Relaxed structures: Pm-3m Ti3AlC(100) on Pbcn AlTaO4(010)

5 cells of Ti3AlC(100) on 4 of AlTaO4(010), with [02-1] along [100]; the film is strained by +2.0% and −4.1% in the plane and +0.9% along its normal. The learned potential PET-MAD placed the film on the substrate, for up to three pairs of terminations. DFT then relaxed up to 6 Å on each side of the interface, with the rest of the substrate held and the rest of the film rigid, and the same atoms of each slab alone.

The interface (47 Al, 15 C, 128 O, 32 Ta and 45 Ti atoms), relaxed in r2SCAN+rVV10:
267
Lattice="8.925 0 0 0 9.4976 0 0 0 48" pbc="T T F"
O 3.284 2.503 7.052
O 7.746 2.503 7.052
O 1.181 4.622 7.051
O 5.643 4.622 7.051
O 3.284 7.251 7.052
O 7.746 7.251 7.052
O 1.181 9.371 7.051
O 5.643 9.371 7.051
Al 0 1.188 7.413
Al 4.463 1.188 7.413
Al 0 5.936 7.413
Al 4.463 5.936 7.413
Ta 2.231 3.562 8.233
Ta 6.694 3.562 8.233
Ta 2.231 8.311 8.233
Ta 6.694 8.311 8.233
O 3.498 0.291 8.593
O 7.96 0.291 8.593
O 0.965 2.085 8.592
O 5.427 2.085 8.592
O 3.498 5.04 8.593
O 7.96 5.04 8.593
O 0.965 6.834 8.592
O 5.427 6.834 8.592
O 3.224 2.721 9.971
O 7.686 2.721 9.971
O 1.238 4.404 9.972
O 5.701 4.404 9.972
O 3.224 7.47 9.971
O 7.686 7.47 9.971
O 1.238 9.152 9.972
O 5.701 9.152 9.972
Ta 4.462 1.187 10.273
Ta 8.924 1.187 10.273
Ta 4.462 5.936 10.273
Ta 8.924 5.936 10.273
Al 2.231 3.561 11.339
Al 6.693 3.561 11.339
Al 2.231 8.31 11.339
Al 6.693 8.31 11.339
O 3.275 0.355 11.479
O 7.737 0.355 11.479
O 1.19 2.018 11.478
O 5.652 2.018 11.478
O 3.275 5.104 11.479
O 7.737 5.104 11.479
O 1.19 6.766 11.478
O 5.652 6.766 11.478
Al 2.231 1.187 12.844
Al 6.694 1.187 12.844
O 3.27 2.737 12.757
O 7.732 2.737 12.757
O 1.193 4.386 12.757
O 5.655 4.386 12.757
Al 2.231 5.936 12.844
Al 6.694 5.936 12.844
O 3.27 7.486 12.757
O 7.732 7.486 12.757
O 1.193 9.134 12.757
O 5.655 9.134 12.757
Ta 0 3.562 14.008
Ta 4.463 3.562 14.008
Ta 0 8.31 14.008
Ta 4.463 8.31 14.008
O 3.242 0.387 14.222
O 7.704 0.387 14.222
O 1.221 1.987 14.222
O 5.683 1.987 14.222
O 3.242 5.136 14.222
O 7.704 5.136 14.222
O 1.221 6.736 14.222
O 5.683 6.736 14.222
O 3.452 2.762 15.636
O 7.915 2.762 15.636
O 1.01 4.362 15.636
O 5.473 4.362 15.636
O 3.452 7.51 15.636
O 7.915 7.51 15.636
O 1.01 9.11 15.636
O 5.473 9.11 15.636
Ta 2.231 1.187 15.849
Ta 6.694 1.187 15.849
Ta 2.231 5.936 15.849
Ta 6.694 5.936 15.849
Al 0 3.562 17.013
Al 4.463 3.562 17.013
Al 0 8.31 17.013
Al 4.463 8.31 17.013
O 3.424 0.363 17.101
O 7.886 0.363 17.101
O 1.039 2.011 17.101
O 5.501 2.011 17.101
O 3.424 5.112 17.101
O 7.886 5.112 17.101
O 1.039 6.76 17.101
O 5.501 6.76 17.101
O 3.424 2.737 18.386
O 7.886 2.737 18.386
O 1.039 4.386 18.386
O 5.501 4.386 18.386
O 3.424 7.486 18.386
O 7.886 7.486 18.386
O 1.039 9.134 18.386
O 5.501 9.134 18.386
Al 0 1.187 18.474
Al 4.463 1.187 18.474
Al 0 5.936 18.474
Al 4.463 5.936 18.474
Ta 2.231 3.562 19.638
Ta 6.694 3.562 19.638
Ta 2.231 8.31 19.638
Ta 6.694 8.31 19.638
O 3.452 0.387 19.852
O 7.915 0.387 19.852
O 1.01 1.987 19.852
O 5.473 1.987 19.852
O 3.452 5.136 19.852
O 7.915 5.136 19.852
O 1.01 6.736 19.852
O 5.473 6.736 19.852
O 3.242 2.762 21.265
O 7.704 2.762 21.265
O 1.221 4.362 21.265
O 5.683 4.362 21.265
O 3.242 7.51 21.265
O 7.704 7.51 21.265
O 1.221 9.11 21.265
O 5.683 9.11 21.265
Ta 0 1.187 21.479
Ta 4.463 1.187 21.479
Ta 0 5.936 21.479
Ta 4.463 5.936 21.479
Al 2.231 3.562 22.643
Al 6.694 3.562 22.643
Al 2.231 8.31 22.643
Al 6.694 8.31 22.643
O 3.27 0.363 22.73
O 7.732 0.363 22.73
O 1.193 2.011 22.73
O 5.655 2.011 22.73
O 3.27 5.112 22.73
O 7.732 5.112 22.73
O 1.193 6.76 22.73
O 5.655 6.76 22.73
O 3.277 2.739 24.016
O 7.732 2.737 24.037
O 1.179 4.37 24.029
O 5.66 4.388 24.011
O 3.265 7.483 24.011
O 7.745 7.502 24.029
O 1.193 9.134 24.037
O 5.648 9.132 24.015
Al 2.237 1.2 24.111
Al 6.689 1.174 24.111
Al 2.23 5.915 24.099
Al 6.695 5.956 24.099
Ta 4.522 3.523 25.259
Ta 8.881 3.592 25.291
Ta 0.045 8.278 25.291
Ta 4.405 8.347 25.258
O 3.239 0.412 25.488
O 7.695 0.36 25.482
O 1.23 2.013 25.483
O 5.687 1.961 25.487
O 3.231 5.091 25.461
O 7.719 5.161 25.466
O 1.207 6.709 25.467
O 5.695 6.779 25.46
O 5.515 4.366 26.813
O 3.411 7.504 26.812
O 7.965 2.697 26.894
O 0.96 9.173 26.894
O 3.533 2.72 27.001
O 0.929 4.369 27.028
O 7.997 7.5 27.028
O 5.393 9.151 26.998
Ta 6.772 1.057 27.131
Ta 2.157 1.313 27.13
Ta 2.261 5.845 27.088
Ta 6.666 6.024 27.089
Al 4.634 3.582 28.222
O 3.526 5.086 28.207
O 5.401 6.785 28.206
Al 4.295 8.287 28.22
O 3.091 0.184 28.342
O 5.833 2.184 28.342
Al 8.758 3.523 28.335
Al 0.167 8.347 28.335
O 7.633 5.007 28.403
O 1.291 6.86 28.403
O 7.858 0.292 28.487
O 1.065 2.079 28.484
Ti 4.459 5.932 29.989
Ti 2.765 0.12 30.331
Ti 0.021 1.192 30.282
Ti 6.172 2.225 30.33
C 8.144 3.119 30.348
C 0.778 8.745 30.348
Ti 7.294 5.066 30.392
Ti 1.621 6.791 30.39
C 4.461 1.183 30.663
C 2.67 4.979 30.662
C 6.251 6.876 30.664
Ti 3.603 3.117 30.961
Ti 5.317 8.737 30.961
Ti 0.952 4.027 31.102
Ti 7.968 7.837 31.098
Ti 7.954 3.038 32.621
Ti 0.97 8.819 32.621
Al 7.182 0.351 32.702
Ti 4.463 1.178 32.747
Al 1.741 2.009 32.703
Ti 2.905 5.207 32.722
Al 8.923 5.931 32.74
Ti 6.017 6.652 32.724
Al 5.411 3.973 32.751
Al 3.512 7.884 32.753
Ti 0.885 4.042 34.628
Ti 8.036 7.816 34.628
Ti 3.58 3.083 34.734
Ti 5.343 8.774 34.737
Ti 2.655 0.252 34.841
C 4.461 1.18 34.806
Ti 8.924 1.179 34.812
Ti 6.268 2.106 34.842
C 8.046 3.075 34.751
C 2.671 4.975 34.777
Ti 7.11 4.953 34.815
Ti 1.812 6.904 34.816
C 6.251 6.883 34.778
C 0.876 8.782 34.751
Ti 4.461 5.928 34.925
Al 7.138 0.231 36.865
Ti 4.462 1.179 36.875
Al 1.783 2.13 36.865
Ti 8.032 3.078 36.875
Al 5.353 4.03 36.865
Ti 2.677 4.978 36.875
Al 8.923 5.929 36.865
Ti 6.247 6.877 36.875
Al 3.568 7.829 36.865
Ti 0.892 8.777 36.875
Ti 8.924 1.179 38.941
Ti 3.569 3.079 38.941
Ti 7.139 4.978 38.941
Ti 1.784 6.878 38.941
Ti 5.354 8.777 38.941
Ti 2.675 0.228 38.965
C 4.46 1.179 38.961
Ti 6.245 2.128 38.965
C 8.03 3.078 38.961
Ti 0.89 4.027 38.965
C 2.675 4.978 38.961
Ti 4.46 5.927 38.965
C 6.245 6.877 38.961
Ti 8.03 7.826 38.965
C 0.89 8.777 38.961
Al 7.14 0.233 40.923
Al 1.785 2.132 40.923
Al 5.355 4.032 40.923
Al 0 5.931 40.923
Al 3.57 7.831 40.923
Ti 4.459 1.181 40.992
Ti 8.029 3.081 40.992
Ti 2.674 4.98 40.992
Ti 6.244 6.88 40.992
Ti 0.889 8.779 40.992

The strained slab of Pm-3m Ti3AlC(100) alone (15 Al, 15 C and 45 Ti atoms), relaxed in r2SCAN+rVV10:
75
Lattice="8.925 0 0 0 9.4976 0 0 0 24" pbc="T T F"
C 4.464 1.173 6.682
C 8.034 3.073 6.682
C 2.679 4.972 6.682
C 6.249 6.872 6.682
C 0.894 8.771 6.682
Ti 2.679 0.224 7.018
Ti 0.002 1.173 6.994
Ti 6.249 2.123 7.018
Ti 3.572 3.072 6.994
Ti 0.894 4.023 7.018
Ti 7.142 4.972 6.994
Ti 4.464 5.922 7.018
Ti 1.787 6.871 6.994
Ti 8.034 7.822 7.018
Ti 5.357 8.771 6.994
Al 7.141 0.223 8.952
Ti 4.464 1.173 8.953
Al 1.786 2.123 8.952
Ti 8.034 3.073 8.953
Al 5.356 4.022 8.952
Ti 2.679 4.972 8.953
Al 0.001 5.922 8.952
Ti 6.249 6.872 8.953
Al 3.571 7.821 8.952
Ti 0.894 8.771 8.953
Ti 2.679 0.223 11.038
C 4.463 1.173 11.047
Ti 6.249 2.123 11.038
C 8.034 3.073 11.047
Ti 0.894 4.022 11.038
C 2.679 4.972 11.047
Ti 4.464 5.922 11.038
C 6.248 6.872 11.047
Ti 8.034 7.821 11.038
C 0.893 8.771 11.047
Ti 0.002 1.173 11.05
Ti 3.572 3.073 11.05
Ti 7.142 4.972 11.05
Ti 1.787 6.872 11.05
Ti 5.357 8.771 11.05
Al 7.141 0.225 13.13
Ti 4.465 1.172 13.141
Al 1.786 2.124 13.13
Ti 8.035 3.072 13.141
Al 5.356 4.024 13.13
Ti 2.68 4.971 13.141
Al 0.001 5.923 13.13
Ti 6.25 6.871 13.141
Al 3.571 7.823 13.13
Ti 0.895 8.771 13.141
Ti 2.679 0.222 15.231
Ti 0.003 1.173 15.206
C 4.463 1.172 15.227
Ti 6.249 2.121 15.231
Ti 3.572 3.072 15.206
C 8.033 3.072 15.227
Ti 0.894 4.021 15.231
C 2.678 4.971 15.227
Ti 7.143 4.972 15.206
Ti 4.464 5.92 15.231
Ti 1.788 6.871 15.206
C 6.248 6.871 15.227
Ti 8.034 7.82 15.231
C 0.893 8.77 15.227
Ti 5.357 8.771 15.206
Al 7.143 0.227 17.188
Al 1.788 2.126 17.188
Al 5.358 4.026 17.188
Al 0.003 5.925 17.188
Al 3.573 7.824 17.188
Ti 4.463 1.175 17.257
Ti 8.033 3.074 17.257
Ti 2.678 4.974 17.257
Ti 6.247 6.873 17.257
Ti 0.892 8.773 17.257

The interface (47 Al, 15 C, 128 O, 32 Ta and 45 Ti atoms), relaxed in r2SCAN+rVV10:
267
Lattice="8.925 0 0 0 9.4976 0 0 0 48" pbc="T T F"
O 3.284 2.503 7.098
O 7.746 2.503 7.098
O 1.181 4.622 7.097
O 5.643 4.622 7.097
O 3.284 7.251 7.098
O 7.746 7.251 7.098
O 1.181 9.371 7.097
O 5.643 9.371 7.097
Al 0 1.188 7.459
Al 4.463 1.188 7.459
Al 0 5.936 7.459
Al 4.463 5.936 7.459
Ta 2.231 3.562 8.279
Ta 6.694 3.562 8.279
Ta 2.231 8.311 8.279
Ta 6.694 8.311 8.279
O 3.498 0.291 8.639
O 7.96 0.291 8.639
O 0.965 2.085 8.638
O 5.427 2.085 8.638
O 3.498 5.04 8.639
O 7.96 5.04 8.639
O 0.965 6.834 8.638
O 5.427 6.834 8.638
O 3.224 2.721 10.017
O 7.686 2.721 10.017
O 1.238 4.404 10.017
O 5.701 4.404 10.017
O 3.224 7.47 10.017
O 7.686 7.47 10.017
O 1.238 9.152 10.017
O 5.701 9.152 10.017
Ta 4.462 1.187 10.318
Ta 8.924 1.187 10.318
Ta 4.462 5.936 10.318
Ta 8.924 5.936 10.318
Al 2.231 3.561 11.385
Al 6.693 3.561 11.385
Al 2.231 8.31 11.385
Al 6.693 8.31 11.385
O 3.275 0.355 11.525
O 7.737 0.355 11.525
O 1.19 2.018 11.523
O 5.652 2.018 11.523
O 3.275 5.104 11.525
O 7.737 5.104 11.525
O 1.19 6.766 11.523
O 5.652 6.766 11.523
O 3.27 2.737 12.803
O 7.732 2.737 12.803
O 1.193 4.386 12.803
O 5.655 4.386 12.803
O 3.27 7.486 12.803
O 7.732 7.486 12.803
O 1.193 9.134 12.803
O 5.655 9.134 12.803
Al 2.231 1.187 12.89
Al 6.694 1.187 12.89
Al 2.231 5.936 12.89
Al 6.694 5.936 12.89
Ta 0 3.562 14.054
Ta 4.463 3.562 14.054
Ta 0 8.31 14.054
Ta 4.463 8.31 14.054
O 3.242 0.387 14.268
O 7.704 0.387 14.268
O 1.221 1.987 14.268
O 5.683 1.987 14.268
O 3.242 5.136 14.268
O 7.704 5.136 14.268
O 1.221 6.736 14.268
O 5.683 6.736 14.268
O 3.452 2.762 15.681
O 7.915 2.762 15.681
O 1.01 4.362 15.681
O 5.473 4.362 15.681
O 3.452 7.51 15.681
O 7.915 7.51 15.681
O 1.01 9.11 15.681
O 5.473 9.11 15.681
Ta 2.231 1.187 15.895
Ta 6.694 1.187 15.895
Ta 2.231 5.936 15.895
Ta 6.694 5.936 15.895
O 3.424 0.363 17.146
O 7.886 0.363 17.146
O 1.039 2.011 17.146
O 5.501 2.011 17.146
Al 0 3.562 17.059
Al 4.463 3.562 17.059
O 3.424 5.112 17.146
O 7.886 5.112 17.146
O 1.039 6.76 17.146
O 5.501 6.76 17.146
Al 0 8.31 17.059
Al 4.463 8.31 17.059
O 3.424 2.737 18.432
O 7.886 2.737 18.432
O 1.039 4.386 18.432
O 5.501 4.386 18.432
O 3.424 7.486 18.432
O 7.886 7.486 18.432
O 1.039 9.134 18.432
O 5.501 9.134 18.432
Al 0 1.187 18.52
Al 4.463 1.187 18.52
Al 0 5.936 18.52
Al 4.463 5.936 18.52
Ta 2.231 3.562 19.683
Ta 6.694 3.562 19.683
Ta 2.231 8.31 19.683
Ta 6.694 8.31 19.683
O 3.452 0.387 19.897
O 7.915 0.387 19.897
O 1.01 1.987 19.897
O 5.473 1.987 19.897
O 3.452 5.136 19.897
O 7.915 5.136 19.897
O 1.01 6.736 19.897
O 5.473 6.736 19.897
O 3.242 2.762 21.311
O 7.704 2.762 21.311
O 1.221 4.362 21.311
O 5.683 4.362 21.311
O 3.242 7.51 21.311
O 7.704 7.51 21.311
O 1.221 9.11 21.311
O 5.683 9.11 21.311
Ta 0 1.187 21.525
Ta 4.463 1.187 21.525
Ta 0 5.936 21.525
Ta 4.463 5.936 21.525
Al 2.231 3.562 22.688
Al 6.694 3.562 22.688
Al 2.231 8.31 22.688
Al 6.694 8.31 22.688
O 3.27 0.363 22.776
O 7.732 0.363 22.776
O 1.193 2.011 22.776
O 5.655 2.011 22.776
O 3.27 5.112 22.776
O 7.732 5.112 22.776
O 1.193 6.76 22.776
O 5.655 6.76 22.776
O 3.276 2.744 24.061
O 7.733 2.735 24.079
O 1.19 4.381 24.071
O 5.66 4.389 24.07
O 3.276 7.489 24.058
O 7.742 7.485 24.057
O 1.191 9.143 24.054
O 5.657 9.137 24.059
Al 2.245 1.185 24.152
Al 6.678 1.19 24.164
Al 2.225 5.944 24.15
Al 6.713 5.933 24.159
Ta 0.048 3.496 25.318
Ta 4.433 3.61 25.306
Ta 4.502 8.257 25.309
Ta 8.895 8.372 25.293
O 3.251 0.374 25.51
O 7.68 0.384 25.54
O 1.247 1.987 25.536
O 5.657 2.007 25.538
O 3.236 5.143 25.523
O 7.733 5.1 25.528
O 1.222 6.773 25.505
O 5.73 6.753 25.541
O 8.012 7.438 26.95
O 3.535 7.477 26.944
O 0.966 9.161 26.943
O 7.983 2.691 27.002
O 3.462 2.766 26.976
O 1 4.379 26.985
O 5.42 4.447 26.963
O 5.382 9.159 26.964
Ta 2.368 1.09 27.175
Ta 6.591 1.277 27.198
Ta 6.834 5.843 27.168
Ta 2.132 6.021 27.156
Al 0.144 3.393 28.328
Al 4.309 3.783 28.267
Al 4.589 8.158 28.286
Al 8.889 8.386 28.257
O 7.502 0.133 28.433
O 1.197 1.911 28.442
O 5.594 2.213 28.483
O 7.856 5.028 28.504
O 3.288 5.281 28.469
O 1.299 7.012 28.523
O 3.292 0.26 28.601
O 5.81 6.77 28.595
Ti 3.004 6.655 30.313
Ti 1.443 1.03 30.379
Ti 5.162 2.717 30.424
Ti 8.538 4.839 30.428
Al 5.839 5.912 30.421
Ti 6.99 8.852 30.354
Al 4.057 0.003 30.497
Al 2.338 3.839 30.556
Al 7.843 2.107 30.749
Al 0.515 7.763 30.686
Ti 5.889 1.05 32.444
Ti 3.25 1.972 32.418
Ti 1.468 5.79 32.432
C 3.231 6.768 32.446
C 1.448 1.054 32.489
C 5.014 2.975 32.507
Ti 6.787 3.952 32.486
Ti 4.137 4.877 32.452
C 8.599 4.86 32.531
Ti 7.661 6.74 32.454
Ti 5.016 7.68 32.459
Ti 2.347 8.654 32.478
C 6.788 8.662 32.48
Ti 8.581 0.131 32.554
Ti 0.614 2.978 32.642
Al 4.136 0.112 34.585
Ti 1.484 1.061 34.587
Al 7.686 2.018 34.601
Ti 5.01 2.952 34.585
Al 2.366 3.931 34.606
Ti 8.596 4.908 34.6
Al 5.904 5.814 34.591
Ti 3.232 6.759 34.566
Al 0.558 7.71 34.587
Ti 6.791 8.636 34.581
Ti 8.592 0.115 36.677
C 1.451 1.067 36.685
Ti 5.917 1.069 36.676
Ti 3.237 2.015 36.677
Ti 0.562 2.968 36.676
C 5.021 2.967 36.685
Ti 6.807 3.914 36.677
Ti 4.132 4.868 36.676
C 8.591 4.866 36.685
Ti 1.452 5.814 36.677
C 3.236 6.766 36.685
Ti 7.702 6.767 36.676
Ti 5.022 7.713 36.677
Ti 2.347 8.667 36.676
C 6.806 8.665 36.685
Al 4.13 0.12 38.789
Ti 1.452 1.069 38.755
Al 7.7 2.02 38.789
Ti 5.022 2.968 38.755
Al 2.345 3.919 38.789
Ti 8.592 4.868 38.755
Al 5.915 5.819 38.789
Ti 3.237 6.767 38.755
Al 0.56 7.718 38.789
Ti 6.807 8.667 38.755
Ti 8.594 0.12 40.699
Ti 5.916 1.067 40.721
Ti 3.239 2.019 40.699
Ti 0.561 2.967 40.721
Ti 6.809 3.919 40.699
Ti 4.131 4.866 40.721
Ti 1.454 5.818 40.699
Ti 7.701 6.766 40.721
Ti 5.024 7.718 40.699
Ti 2.346 8.665 40.721
C 1.454 1.069 41.003
C 5.024 2.968 41.003
C 8.594 4.868 41.003
C 3.239 6.767 41.003
C 6.809 8.667 41.003

The strained slab of Pm-3m Ti3AlC(100) alone (15 Al, 15 C and 45 Ti atoms), relaxed in r2SCAN+rVV10:
75
Lattice="8.925 0 0 0 9.4976 0 0 0 24" pbc="T T F"
Ti 1.514 1.104 6.701
Ti 5.085 3.004 6.7
Ti 8.655 4.903 6.701
Ti 3.299 6.803 6.7
Ti 6.87 8.702 6.7
Al 4.192 0.155 6.801
Al 7.763 2.053 6.801
Al 2.407 3.953 6.801
Al 5.977 5.853 6.801
Al 0.622 7.753 6.801
Ti 8.655 0.153 8.754
C 1.514 1.103 8.758
Ti 5.978 1.103 8.775
Ti 3.299 2.053 8.753
Ti 0.623 3.003 8.774
C 5.084 3.002 8.758
Ti 6.869 3.953 8.753
Ti 4.193 4.903 8.774
C 8.654 4.902 8.758
Ti 1.514 5.852 8.753
C 3.299 6.802 8.758
Ti 7.763 6.802 8.774
Ti 5.085 7.751 8.752
Ti 2.408 8.702 8.775
C 6.869 8.701 8.758
Ti 1.516 1.103 10.839
Ti 5.085 3.003 10.839
Ti 8.655 4.902 10.839
Ti 3.301 6.802 10.839
Ti 6.87 8.7 10.839
Al 4.192 0.153 10.858
Al 7.762 2.053 10.858
Al 2.407 3.952 10.858
Al 5.977 5.852 10.858
Al 0.623 7.751 10.858
Ti 8.653 0.151 12.934
C 1.513 1.103 12.942
Ti 5.978 1.104 12.933
Ti 3.298 2.051 12.934
Ti 0.623 3.004 12.933
C 5.083 3.002 12.942
Ti 6.868 3.95 12.934
Ti 4.193 4.904 12.933
C 8.653 4.902 12.942
Ti 1.513 5.85 12.934
C 3.298 6.802 12.942
Ti 7.763 6.803 12.933
Ti 5.083 7.749 12.934
Ti 2.408 8.703 12.933
C 6.868 8.701 12.942
Al 4.192 0.156 15.046
Ti 1.514 1.105 15.012
Al 7.762 2.055 15.046
Ti 5.084 3.004 15.012
Al 2.407 3.955 15.046
Ti 8.654 4.904 15.012
Al 5.977 5.854 15.046
Ti 3.299 6.803 15.012
Al 0.622 7.754 15.046
Ti 6.869 8.703 15.012
Ti 8.655 0.155 16.956
Ti 5.978 1.103 16.978
Ti 3.3 2.055 16.956
Ti 0.623 3.002 16.978
Ti 6.87 3.955 16.956
Ti 4.193 4.902 16.978
Ti 1.515 5.854 16.956
Ti 7.763 6.802 16.978
Ti 5.085 7.753 16.956
Ti 2.408 8.701 16.978
C 1.516 1.105 17.26
C 5.086 3.004 17.26
C 8.656 4.904 17.26
C 3.301 6.803 17.26
C 6.871 8.703 17.26
